Relaxed surfaces of La3Cr2N6 (I4/mmm)

Miller indices refer to the conventional cell with roughly a = 3.8 Å, c = 19.6 Å. A slab's termination, or an adsorbate's site, needn't be the most stable one. Unless it was free, the lattice is the bulk crystal's, which may come from another functional.

A (001) slab with Cr2La5N4 beyond the crystal's formula (Cr8La14N22), relaxed in r2SCAN:
44
Lattice="3.8455 0 0 0 7.6911 0 0 0 35.6953" pbc="T T F"
La 0 0 7.807
La 0 3.846 7.949
N 0 1.724 9.309
N 1.923 3.846 9.348
N 0 5.968 9.309
Cr 1.923 1.994 9.775
Cr 1.923 5.697 9.775
La 0 0 11.532
N 1.923 1.895 11.638
La 0 3.846 11.576
N 1.923 5.796 11.638
N 0 0 13.935
N 0 3.846 13.912
La 1.923 1.917 14.254
La 1.923 5.774 14.254
Cr 0 0 15.824
Cr 0 3.846 15.831
N 1.923 0 16.106
N 0 1.916 16.099
N 1.923 3.846 16.094
N 0 5.775 16.099
La 1.923 1.923 17.844
La 1.923 5.768 17.844
N 1.923 0 19.594
N 0 1.93 19.59
N 1.923 3.846 19.583
N 0 5.761 19.59
Cr 0 0 19.857
Cr 0 3.846 19.864
La 1.923 1.929 21.434
La 1.923 5.762 21.434
N 0 0 21.776
N 0 3.846 21.753
La 0 0 24.112
N 1.923 1.95 24.05
N 1.923 5.741 24.05
La 0 3.846 24.156
Cr 1.923 1.851 25.913
Cr 1.923 5.84 25.913
N 1.923 0 26.339
N 0 2.122 26.38
N 0 5.569 26.38
La 0 0 27.739
La 0 3.846 27.882

A (001) slab with La beyond the crystal's formula (Cr2La4N6), relaxed in r2SCAN:
12
Lattice="3.8455 0 0 0 3.8455 0 0 0 25.6676" pbc="T T F"
La 0 0 8.016
N 1.923 0 9.392
N 0 1.923 9.392
Cr 1.923 1.923 9.828
La 0 0 11.487
N 1.923 1.923 11.719
N 0 0 13.948
La 1.923 1.923 14.179
Cr 0 0 15.838
N 1.923 0 16.275
N 0 1.923 16.275
La 1.923 1.923 17.651

A (001) slab with Cr2La3N4 beyond the crystal's formula (Cr4La6N10), relaxed in r2SCAN:
20
Lattice="3.8455 0 0 0 3.8455 0 0 0 32.8967" pbc="T T F"
La 0 0 8
N 1.923 0 9.469
N 0 1.923 9.469
Cr 1.923 1.923 9.535
La 0 0 11.537
N 1.923 0 13.141
N 0 1.923 13.141
Cr 1.923 1.923 13.457
La 0 0 15.066
N 1.923 1.923 15.313
N 0 0 17.582
La 1.923 1.923 17.83
Cr 0 0 19.439
N 1.923 0 19.754
N 0 1.923 19.754
La 1.923 1.923 21.359
Cr 0 0 23.359
N 1.923 0 23.425
N 0 1.923 23.425
La 1.923 1.923 24.894
